Relaxed structures from a DFT study of an O vacancy near the interface of amorphous HfO2 on amorphous InGaZn4O7

They can include metastable forms and reference structures, such as a clean host or a free molecule. Learned potentials proposed many of the starting structures, and made any amorphous part.

A periodic cell (Ga11Hf40In11O156Zn44, charge +2), relaxed in HSE06:
262
Lattice="11 0 0 0 11 0 0 0 26.5684" pbc="T T T"
O 4.348 8.616 0.175
O 10.866 7.006 0.427
O 2.938 6.442 0.653
In 1.468 2.535 0.817
O 6.817 8.93 0.995
Zn 7.513 7.07 1.114
O 6.217 5.588 1.321
Zn 0.393 10.877 1.267
Zn 5.889 2.003 1.369
O 5.361 0.074 1.478
O 1.293 4.464 1.474
Zn 2.792 8.343 1.483
O 1.083 9.22 1.663
In 7.587 10.691 1.725
O 10.866 1.596 2.047
Zn 4.442 6.014 1.981
Zn 10.579 7.871 2.188
Zn 3.72 0.355 2.333
O 7.778 1.614 2.3
O 2.607 1.842 2.462
O 5.345 3.338 2.599
Zn 5.602 8.914 2.596
O 8.929 4.199 2.675
Zn 6.928 4.418 2.727
O 8.689 7.362 2.684
Ga 9.322 2.444 2.793
O 4.149 7.798 2.886
Zn 1.52 5.202 3.2
O 3.479 5.436 3.629
O 6.983 9.931 3.649
O 0.214 6.568 3.68
Zn 0.981 1.902 3.758
In 3.745 3.28 3.817
O 10.283 9.269 4
O 4.018 10.562 4.04
In 9.08 5.791 4.1
O 1.744 3.561 4.431
O 9.971 1.949 4.511
Zn 8.345 8.769 4.459
Zn 5.785 0.199 4.553
O 7.127 4.927 4.623
O 2.206 8.414 4.635
Ga 3.574 7.034 4.696
Zn 10.178 0.027 4.813
Ga 0.426 8.027 4.82
O 5.042 2.099 5.046
O 1.315 0.38 5.112
Ga 2.739 10.08 5.22
Zn 6.404 3.41 5.514
O 8.313 7.237 5.629
O 5.073 7.442 5.684
O 10.066 5.024 5.833
Zn 1.053 4.747 5.91
Zn 9.573 3.139 6.124
Zn 6.539 6.197 6.085
O 8.875 10.463 6.12
O 2.42 6.132 6.205
O 6 10.892 6.48
O 0.103 7.974 6.615
Ga 1.213 1.416 6.681
O 7.786 2.472 6.743
Zn 4.696 1.402 6.822
O 0.486 3.063 6.917
O 5.352 4.53 6.875
Zn 5.309 8.979 6.868
O 3.305 9.564 6.918
Ga 7.691 0.566 6.985
In 9.458 6.62 7.321
O 2.874 1.182 7.416
Zn 10.183 9.622 7.384
Zn 3.727 5.364 7.494
Zn 1.998 7.725 7.594
O 0.089 0.372 7.693
O 7.608 5.608 7.957
O 6.275 8.38 8.446
O 5.249 2.099 8.549
In 6.569 3.749 8.453
Ga 2.689 10.518 8.513
Zn 0.64 3.942 8.729
O 10.672 5.619 8.714
O 9.355 8.443 8.731
O 7.702 0.32 8.78
O 3.482 6.94 8.766
O 2.603 4.216 8.916
O 1.447 9.179 8.853
Zn 3.318 2.429 9.238
Ga 0.252 0.975 9.44
Zn 5.745 0.587 9.638
In 6.754 6.552 9.615
Zn 4.565 8.357 9.705
O 4.196 10.299 9.654
O 2.052 0.854 9.826
O 10.688 2.644 9.81
In 7.688 9.409 9.842
O 5.359 4.996 10.04
In 10.888 8.99 10.261
Zn 8.265 1.427 10.433
O 7.366 3.199 10.413
In 3.298 5.605 10.429
O 10.113 10.935 10.366
Ga 10.294 5.979 10.451
O 8.454 6.158 10.857
O 6.237 8.091 10.947
O 0.536 7.194 11.019
O 6.921 0.064 11.111
O 4.06 2.183 11.065
Zn 5.564 3.432 11.367
O 8.985 8.922 11.488
In 3.333 0.074 11.557
Zn 8.464 4.324 11.624
O 3.741 7.375 11.566
O 10.482 4.618 11.7
Zn 10.774 2.678 11.768
O 1.581 9.957 11.968
Zn 2.027 8.092 12.091
O 2.438 4.771 12.165
Zn 9.465 10.684 12.23
O 9.098 1.657 12.284
Zn 2.753 2.767 12.424
Zn 8.274 7.441 12.507
Ga 5.171 8.05 12.588
O 4.733 9.849 12.629
O 1.031 1.937 12.992
Zn 6.406 10.844 12.95
Zn 0.615 5.496 13.057
O 5.155 4.034 13.206
O 6.521 7.034 13.4
O 3.71 1.024 13.468
O 8.215 4.14 13.547
O 1.443 7.188 13.694
Zn 1.05 10.933 13.708
O 6.559 1.652 13.814
Ga 8.281 2.312 13.849
Zn 3.511 5.029 13.825
Zn 6.521 5.113 13.946
O 9.536 6.703 13.858
O 10.208 10.019 13.875
Zn 10.746 8.156 14.252
O 7.161 9.587 14.264
O 2.948 3.218 14.456
O 10.957 4.33 14.632
O 4.49 8.149 14.611
Zn 4.07 10.311 14.582
Hf 4.817 2.248 14.698
O 2.203 9.783 14.915
Hf 1.119 2.731 15.015
O 9.302 1.547 15.167
Hf 9.283 5.29 15.313
Hf 2.559 7.747 15.371
Hf 8.73 10.339 15.351
O 3.038 5.786 15.542
Hf 6.509 7.843 15.479
O 0.945 0.892 15.617
O 7.267 5.905 15.6
O 4.77 0.691 16.011
O 5.071 3.792 16.065
O 0.614 7.964 16.079
O 8.453 8.352 16.086
O 8.199 3.784 16.222
O 7.539 0.46 16.548
O 10.219 10.014 16.612
O 1.826 3.322 16.85
Hf 1.285 10.275 16.846
O 5.833 9.092 16.942
O 5.374 6.537 16.992
O 9.811 6.021 17.123
Hf 8.746 2.077 17.182
Hf 3.374 4.643 17.206
O 2.876 8.715 17.175
Hf 6.586 4.696 17.344
Hf 10.07 8.032 17.397
Hf 5.839 0.043 17.646
O 10.249 3.488 18.036
O 1.927 0.664 18.092
Hf 4.477 7.904 18.139
O 10.126 1.018 18.298
O 7.232 2.806 18.291
Hf 0.899 2.271 18.512
O 4.899 4.227 18.53
O 3.021 6.225 18.452
O 0.317 9.339 18.587
O 7.67 5.793 18.743
O 8.753 8.597 18.9
O 4.719 9.839 18.943
O 7.452 0.188 19.008
O 5.095 1.437 19.219
O 2.326 3.757 19.247
Hf 9.548 5.056 19.165
O 0.336 6.792 19.353
Hf 9.335 10.554 19.521
O 5.601 7.369 19.806
Hf 4.195 3.167 20.096
Hf 1.833 5.608 20.143
Hf 7.647 7.582 20.226
Hf 7.183 1.906 20.255
Hf 1.024 8.695 20.319
O 8.626 3.557 20.353
O 0.599 1.936 20.515
O 2.383 10.223 20.615
Hf 4.345 10.889 20.558
O 10.914 4.603 20.718
O 8.944 1.041 20.826
O 8.965 6.318 20.91
O 2.647 7.509 20.864
O 10.838 10.259 20.999
O 5.906 3.31 21.124
O 3.322 1.591 21.168
O 3.616 4.952 21.225
O 8.332 9.434 21.274
O 6.146 0.445 21.441
Hf 9.962 2.65 21.553
Hf 4.697 7.244 21.644
Hf 1.561 0.669 21.813
O 4.728 9.336 21.86
O 10.976 7.862 21.989
O 6.701 7.862 22.116
O 1.409 5.77 22.317
Hf 10.217 5.8 22.417
Hf 6.637 9.913 22.622
O 7.904 2.442 22.703
O 5.775 5.768 22.669
Hf 9.919 9.766 22.808
O 10.825 1.066 22.944
O 1.757 3.122 22.929
Hf 6.551 3.939 22.978
O 1.377 9.674 23.026
O 10.325 3.839 23.193
Hf 2.971 4.554 23.153
Hf 1.644 7.612 23.287
O 3.647 7.212 23.382
O 8.287 5.367 23.457
O 8.289 10.751 23.545
O 4.624 3.361 23.623
O 8.892 8.068 23.611
O 2.358 0.865 23.787
Hf 7.074 6.967 24.031
O 5.714 0.557 24.329
O 0.054 6.587 24.344
Hf 0.526 2.422 24.447
O 6.096 8.833 24.482
Hf 7.809 1.392 24.624
Hf 4.04 1.787 24.861
Zn 9.127 4.037 24.879
O 2.515 5.59 24.859
O 10.637 9.62 24.898
O 7.168 3.458 24.992
Hf 1.751 10.338 24.98
O 9.57 2.016 25.128
O 2.138 8.338 25.167
O 5.583 6.094 25.257
Hf 9.895 7.83 25.384
O 2.354 2.838 25.546
Hf 3.894 7.125 25.491
O 10.998 4.043 25.735
O 8.161 6.978 25.848
O 3.615 10.938 25.813
Hf 5.568 10.118 26.003
O 0.865 0.77 26.173
Zn 5.917 4.412 26.239
O 7.374 0.244 26.284
O 5.007 2.658 26.378
Hf 1.117 5.578 26.369

A periodic cell (Ga11Hf40In11O156Zn44, charge +1, net moment 1 μB), relaxed in HSE06:
262
Lattice="11 0 0 0 11 0 0 0 26.5684" pbc="T T T"
O 4.509 8.619 0.08
O 2.98 6.523 0.613
O 10.935 7.221 0.559
In 1.484 2.654 0.811
O 6.964 9.043 0.875
Zn 7.366 7.119 1.088
Zn 0.083 10.982 1.108
O 1.824 10.037 1.174
O 6.175 5.581 1.292
Zn 2.908 8.453 1.308
Zn 5.864 1.837 1.421
O 1.329 4.599 1.453
O 5.18 10.989 1.47
In 8.066 10.645 1.629
Zn 4.417 6.031 1.93
O 10.845 1.749 2.018
Zn 3.31 0.125 2.056
O 7.741 1.563 2.336
Zn 10.252 7.701 2.288
O 2.593 1.908 2.43
Zn 5.615 9.207 2.406
O 5.323 3.308 2.543
O 8.861 4.202 2.709
Zn 6.873 4.399 2.708
Ga 9.264 2.445 2.799
O 8.441 7.266 2.777
O 4.267 7.899 2.752
Zn 1.505 5.219 3.236
O 3.465 5.522 3.619
O 7.049 10.003 3.56
Zn 0.966 1.911 3.715
In 3.714 3.243 3.741
O 0.118 6.503 3.71
O 10.312 9.16 3.869
O 3.925 10.63 3.925
In 8.963 5.724 4.187
Zn 5.731 0.244 4.368
O 1.728 3.579 4.432
Ga 3.727 7.207 4.447
Zn 8.215 8.727 4.444
O 9.942 1.898 4.499
O 7.012 4.909 4.631
O 2.216 8.378 4.583
Zn 10.145 10.948 4.69
Ga 0.434 7.961 4.813
O 4.981 2.101 5.027
O 1.256 0.343 5.077
Ga 2.735 10.089 5.154
Zn 6.326 3.387 5.523
O 8.242 7.224 5.67
O 5.057 7.461 5.654
O 9.974 4.962 5.881
Zn 0.97 4.675 5.95
Zn 9.527 3.058 6.12
Zn 6.471 6.17 6.118
O 8.886 10.424 6.068
O 6.002 10.883 6.345
O 2.216 6.033 6.457
O 0.026 7.954 6.58
Ga 1.161 1.358 6.655
O 7.737 2.432 6.731
Zn 4.644 1.315 6.766
Zn 5.343 9.027 6.772
O 3.353 9.639 6.847
Ga 7.67 0.52 6.919
O 0.411 2.987 6.933
O 5.323 4.543 6.915
In 9.422 6.585 7.339
O 2.823 1.19 7.416
Zn 10.147 9.587 7.362
Zn 3.648 5.276 7.517
O 0.104 0.288 7.713
Zn 1.852 7.524 7.695
O 7.599 5.548 7.991
In 6.547 3.679 8.446
O 6.322 8.353 8.359
O 5.231 2.029 8.496
Ga 2.663 10.462 8.455
O 7.697 0.258 8.726
Zn 0.633 3.904 8.735
O 10.674 5.6 8.732
O 9.376 8.403 8.746
O 1.467 9.077 8.826
O 3.486 6.887 8.908
O 2.592 4.138 8.955
Zn 3.308 2.347 9.221
Ga 0.247 0.926 9.445
Zn 4.619 8.358 9.48
Zn 5.741 0.54 9.603
In 6.727 6.467 9.632
O 4.189 10.256 9.593
O 2.042 0.753 9.83
O 10.692 2.593 9.821
In 7.693 9.35 9.799
O 5.359 4.894 10.055
In 10.933 8.954 10.287
Zn 8.266 1.357 10.416
O 7.367 3.123 10.4
O 10.113 10.879 10.38
In 3.315 5.498 10.489
Ga 10.274 5.935 10.471
O 8.426 6.122 10.881
O 6.062 8.001 10.865
O 4.073 2.083 11.047
O 0.519 7.143 11.058
O 6.908 10.992 11.077
Zn 5.575 3.334 11.38
O 8.93 8.873 11.482
In 3.332 10.984 11.532
Zn 8.43 4.267 11.629
O 10.429 4.564 11.711
Zn 10.774 2.632 11.781
O 1.598 9.815 11.933
O 2.307 4.604 12.111
O 3.712 6.918 12.085
Zn 2.054 7.963 12.157
Zn 9.419 10.624 12.237
O 9.084 1.605 12.284
Zn 2.757 2.67 12.419
Zn 8.302 7.396 12.545
Ga 5.164 7.959 12.578
O 4.713 9.747 12.586
Zn 6.374 10.791 12.931
O 1.024 1.842 12.994
Zn 0.568 5.447 13.077
O 5.15 4.013 13.179
O 6.543 7.038 13.423
O 3.729 0.95 13.462
O 8.189 4.106 13.558
Zn 3.49 5.108 13.653
Zn 1.045 10.877 13.697
O 6.544 1.62 13.778
Ga 8.271 2.276 13.849
O 1.391 7.129 13.769
O 9.55 6.669 13.88
O 10.205 9.986 13.875
Zn 6.499 5.093 13.969
Zn 10.745 8.133 14.318
O 7.167 9.6 14.282
O 2.967 3.205 14.422
O 10.94 4.276 14.646
Zn 4.078 10.274 14.609
Hf 4.816 2.237 14.687
O 4.517 8.216 14.728
O 2.184 9.748 14.901
Hf 1.147 2.704 15.003
O 9.295 1.529 15.176
Hf 9.285 5.267 15.342
Hf 2.574 7.726 15.405
Hf 8.739 10.338 15.371
O 3.098 5.77 15.467
Hf 6.512 7.85 15.519
O 0.971 0.88 15.635
O 7.273 5.9 15.609
O 4.78 0.693 16.026
O 5.112 3.776 16.05
O 0.643 7.958 16.146
O 8.472 8.353 16.105
O 8.207 3.775 16.241
O 7.544 0.462 16.565
O 10.247 10.006 16.615
O 1.85 3.31 16.83
Hf 1.305 10.275 16.866
O 5.393 6.558 17.011
O 5.88 9.098 17.015
Hf 3.399 4.635 17.138
O 9.825 6.031 17.131
Hf 8.749 2.071 17.21
O 2.894 8.745 17.191
Hf 6.601 4.71 17.366
Hf 10.089 8.045 17.44
Hf 5.849 0.062 17.675
O 1.948 0.665 18.119
O 10.268 3.501 18.052
Hf 4.485 7.925 18.168
O 10.149 1.027 18.304
O 7.253 2.84 18.32
O 3.01 6.215 18.369
Hf 0.917 2.28 18.522
O 4.9 4.249 18.509
O 0.323 9.383 18.637
O 7.692 5.817 18.751
O 8.761 8.652 18.916
O 7.485 0.243 19.028
O 4.699 9.874 18.968
O 5.099 1.466 19.224
O 2.331 3.773 19.231
Hf 9.57 5.08 19.172
O 0.345 6.836 19.348
Hf 9.366 10.591 19.577
O 5.635 7.41 19.819
Hf 4.197 3.196 20.087
Hf 1.871 5.647 20.099
Hf 7.675 7.634 20.247
Hf 7.21 1.96 20.291
O 8.66 3.613 20.366
Hf 1.062 8.734 20.354
O 0.622 1.964 20.527
Hf 4.364 10.942 20.584
O 10.951 4.653 20.728
O 2.744 7.535 20.711
O 2.412 10.244 20.75
O 8.98 1.106 20.843
O 9.009 6.375 20.903
O 5.914 3.384 21.101
O 10.885 10.309 21.057
O 3.342 1.636 21.196
O 3.576 4.928 21.237
O 8.389 9.499 21.304
O 6.171 0.506 21.443
Hf 10.004 2.714 21.57
Hf 4.717 7.352 21.655
Hf 1.576 0.735 21.892
O 4.792 9.405 21.873
O 0.027 7.914 22.03
O 6.755 7.926 22.122
O 1.438 5.861 22.336
Hf 10.25 5.864 22.412
Hf 6.697 9.99 22.646
O 7.887 2.521 22.676
O 5.756 5.859 22.654
O 1.713 3.102 22.884
Hf 9.983 9.86 22.89
O 10.807 1.128 22.97
Hf 6.54 4.026 22.957
Hf 2.913 4.539 23.146
O 10.331 3.927 23.198
O 1.302 9.722 23.207
O 8.304 5.459 23.418
O 3.645 7.421 23.383
Hf 1.625 7.669 23.419
O 4.624 3.421 23.6
O 8.337 10.848 23.576
O 8.936 8.176 23.683
O 2.335 0.897 23.862
Hf 7.111 7.033 24.041
O 5.771 0.609 24.275
Hf 0.522 2.461 24.495
O 0.038 6.673 24.457
O 6.19 8.902 24.468
Hf 7.793 1.496 24.627
Hf 4.061 1.836 24.85
O 2.507 5.696 24.804
Zn 9.144 4.146 24.875
O 7.168 3.555 24.952
O 9.551 2.149 25.14
O 10.608 9.738 25.09
O 5.623 6.105 25.225
Hf 1.782 10.404 25.19
O 2.123 8.357 25.295
Hf 3.965 7.169 25.435
O 2.41 2.96 25.509
Hf 9.867 7.938 25.484
O 0.045 4.159 25.74
O 3.698 10.992 25.764
O 8.183 6.961 25.878
Hf 5.654 10.216 26.01
O 0.809 0.992 26.105
O 7.345 0.436 26.334
Zn 5.912 4.389 26.25
O 5.063 2.615 26.374
Hf 1.137 5.728 26.363

A periodic cell (Ga11Hf40In11O156Zn44), relaxed in HSE06:
262
Lattice="11 0 0 0 11 0 0 0 26.5684" pbc="T T T"
O 4.504 8.608 0.055
O 2.973 6.531 0.62
O 10.924 7.208 0.558
In 1.455 2.612 0.839
O 6.957 9.065 0.861
Zn 7.354 7.147 1.082
O 1.835 10.05 1.141
Zn 10.966 10.88 1.112
O 6.178 5.585 1.287
Zn 2.927 8.48 1.3
Zn 5.962 1.778 1.418
O 5.136 10.984 1.448
O 1.341 4.582 1.46
In 8.34 10.567 1.471
Zn 4.425 6.057 1.917
O 10.876 1.771 2.036
Zn 3.296 0.124 2.066
O 7.781 1.469 2.276
Zn 10.247 7.825 2.277
O 2.605 1.907 2.449
Zn 5.67 9.258 2.4
O 5.36 3.265 2.532
O 8.853 4.169 2.7
Zn 6.879 4.391 2.694
O 4.3 7.929 2.735
Ga 9.255 2.403 2.766
O 8.451 7.261 2.765
Zn 1.519 5.226 3.236
O 3.484 5.537 3.61
O 7.056 9.992 3.595
Zn 0.965 1.913 3.723
In 3.735 3.233 3.713
O 0.123 6.508 3.696
O 10.319 9.135 3.93
O 3.929 10.641 3.946
In 8.993 5.712 4.149
Zn 5.755 0.229 4.372
O 1.749 3.582 4.435
Ga 3.761 7.236 4.412
Zn 8.187 8.68 4.394
O 9.921 1.885 4.495
O 7.026 4.911 4.621
O 2.229 8.368 4.596
Zn 10.098 10.939 4.657
Ga 0.447 7.935 4.834
O 4.992 2.103 5.031
O 1.258 0.34 5.084
Ga 2.732 10.089 5.159
Zn 6.327 3.395 5.509
O 8.255 7.208 5.662
O 5.063 7.465 5.656
Zn 0.973 4.65 5.944
O 9.979 4.949 5.868
Zn 9.521 3.046 6.094
Zn 6.485 6.174 6.094
O 8.906 10.468 6.112
O 5.999 10.891 6.373
O 2.193 6.006 6.497
O 0.039 7.938 6.606
Ga 1.163 1.341 6.658
Zn 4.639 1.322 6.764
O 7.73 2.447 6.751
Zn 5.345 9.034 6.769
Ga 7.666 0.534 6.936
O 0.399 2.963 6.938
O 5.336 4.553 6.916
O 3.346 9.637 6.859
In 9.431 6.568 7.326
O 2.826 1.195 7.432
Zn 10.14 9.579 7.353
Zn 3.656 5.268 7.51
O 0.168 0.239 7.745
Zn 1.851 7.508 7.713
O 7.614 5.543 8.002
In 6.564 3.674 8.435
O 6.324 8.354 8.364
O 5.236 2.035 8.501
Ga 2.656 10.457 8.462
O 7.696 0.266 8.745
Zn 0.636 3.896 8.727
O 10.668 5.588 8.739
O 9.376 8.401 8.753
O 3.505 6.875 8.913
O 1.502 9.045 8.874
O 2.592 4.129 8.964
Zn 3.314 2.342 9.223
Ga 0.259 0.918 9.46
Zn 4.617 8.36 9.478
Zn 5.741 0.54 9.602
In 6.725 6.466 9.626
O 4.194 10.257 9.598
O 10.695 2.585 9.822
In 7.69 9.349 9.802
O 2.052 0.748 9.851
O 5.365 4.89 10.061
In 10.926 8.943 10.282
Zn 8.261 1.354 10.428
O 7.371 3.121 10.405
O 10.121 10.872 10.394
In 3.322 5.489 10.488
Ga 10.265 5.928 10.472
O 8.42 6.119 10.888
O 6.058 7.995 10.868
O 4.077 2.083 11.055
O 0.503 7.137 11.076
O 6.902 10.989 11.087
Zn 5.578 3.333 11.377
O 8.921 8.87 11.487
In 3.335 10.977 11.535
Zn 8.422 4.266 11.635
O 10.421 4.558 11.715
Zn 10.768 2.628 11.781
O 1.602 9.81 11.948
O 2.301 4.602 12.11
O 3.709 6.91 12.093
Zn 2.05 7.957 12.162
Zn 9.418 10.618 12.242
O 9.081 1.6 12.293
Zn 2.753 2.667 12.415
Zn 8.297 7.391 12.549
Ga 5.163 7.951 12.579
O 4.713 9.739 12.593
Zn 6.372 10.787 12.938
O 1.022 1.839 12.988
Zn 0.565 5.445 13.075
O 5.148 4.011 13.18
O 6.539 7.033 13.429
O 3.728 0.942 13.465
O 8.184 4.101 13.562
Zn 3.486 5.106 13.65
Zn 1.048 10.867 13.696
O 6.543 1.617 13.785
O 1.39 7.124 13.777
Ga 8.27 2.272 13.86
O 9.546 6.665 13.886
O 10.202 9.977 13.879
Zn 6.494 5.088 13.977
Zn 10.744 8.125 14.327
O 7.167 9.596 14.286
O 2.96 3.199 14.417
O 10.934 4.271 14.644
Zn 4.076 10.267 14.614
Hf 4.811 2.235 14.687
O 4.515 8.21 14.735
O 2.185 9.736 14.905
Hf 1.14 2.697 14.999
O 9.299 1.527 15.184
Hf 9.282 5.261 15.348
Hf 2.574 7.719 15.416
Hf 8.739 10.332 15.377
O 3.096 5.761 15.464
Hf 6.51 7.847 15.527
O 0.973 0.867 15.617
O 7.27 5.896 15.614
O 4.775 0.693 16.028
O 5.104 3.772 16.049
O 8.472 8.349 16.11
O 8.2 3.767 16.241
O 0.644 7.951 16.153
O 7.538 0.462 16.558
O 10.249 10 16.616
O 1.839 3.305 16.823
Hf 1.306 10.275 16.866
O 5.392 6.565 17.013
O 5.878 9.102 17.015
Hf 3.39 4.627 17.14
O 9.825 6.03 17.13
Hf 8.739 2.067 17.223
O 2.895 8.752 17.195
Hf 6.598 4.709 17.373
Hf 10.093 8.041 17.453
Hf 5.847 0.068 17.678
O 1.945 0.677 18.103
O 10.262 3.501 18.05
Hf 4.483 7.927 18.175
O 10.152 1.027 18.301
O 7.247 2.849 18.327
O 3 6.218 18.349
Hf 0.91 2.284 18.527
O 4.892 4.252 18.508
O 0.323 9.392 18.639
O 7.688 5.808 18.742
O 8.754 8.66 18.91
O 7.49 0.269 19.019
O 4.708 9.877 18.969
O 5.085 1.473 19.217
O 2.328 3.783 19.218
Hf 9.562 5.082 19.175
O 0.334 6.852 19.337
Hf 9.362 10.595 19.582
O 5.64 7.418 19.819
Hf 4.189 3.202 20.091
Hf 1.863 5.659 20.093
Hf 7.212 1.972 20.311
Hf 7.674 7.662 20.267
O 8.665 3.619 20.365
Hf 1.064 8.748 20.356
O 0.634 1.972 20.53
Hf 4.358 10.951 20.578
O 10.955 4.664 20.719
O 2.751 7.55 20.671
O 2.406 10.265 20.698
O 8.986 1.114 20.84
O 9.005 6.386 20.899
O 5.904 3.398 21.098
O 10.883 10.319 21.056
O 3.341 1.642 21.21
O 3.568 4.946 21.216
O 8.375 9.502 21.288
O 6.168 0.508 21.429
Hf 10.015 2.719 21.572
Hf 4.709 7.367 21.652
Hf 1.578 0.72 21.902
O 4.762 9.419 21.882
O 0.009 7.94 22.038
O 6.736 7.949 22.126
O 1.43 5.894 22.322
Hf 10.24 5.875 22.421
O 7.865 2.526 22.648
O 5.748 5.869 22.634
Hf 6.667 10.011 22.672
O 1.723 3.153 22.92
Hf 9.97 9.852 22.887
O 10.811 1.144 22.955
Hf 6.538 4.042 22.96
Hf 2.925 4.586 23.143
O 10.322 3.942 23.187
O 1.396 9.739 23.156
O 8.288 5.462 23.404
O 3.617 7.374 23.37
Hf 1.602 7.696 23.431
O 4.62 3.443 23.61
O 8.332 10.854 23.558
O 8.911 8.172 23.681
O 2.301 0.939 23.876
Hf 7.103 7.042 24.043
O 5.772 0.597 24.236
O 0.015 6.674 24.45
Hf 0.538 2.446 24.509
O 6.177 8.899 24.467
Hf 7.78 1.499 24.622
O 2.491 5.676 24.828
Hf 4.064 1.852 24.863
O 7.179 3.563 24.943
Zn 9.153 4.141 24.871
O 10.637 9.7 24.953
O 9.55 2.144 25.11
O 5.611 6.091 25.214
Hf 1.798 10.416 25.202
O 2.114 8.356 25.294
Hf 3.949 7.155 25.434
Hf 9.864 7.948 25.494
O 2.415 2.925 25.569
O 0.039 4.149 25.739
O 3.707 10.989 25.726
O 8.176 6.962 25.869
Hf 5.66 10.213 26.031
O 0.771 0.955 26.103
O 7.344 0.437 26.304
Zn 5.918 4.38 26.258
O 5.112 2.586 26.367
Hf 1.127 5.712 26.389
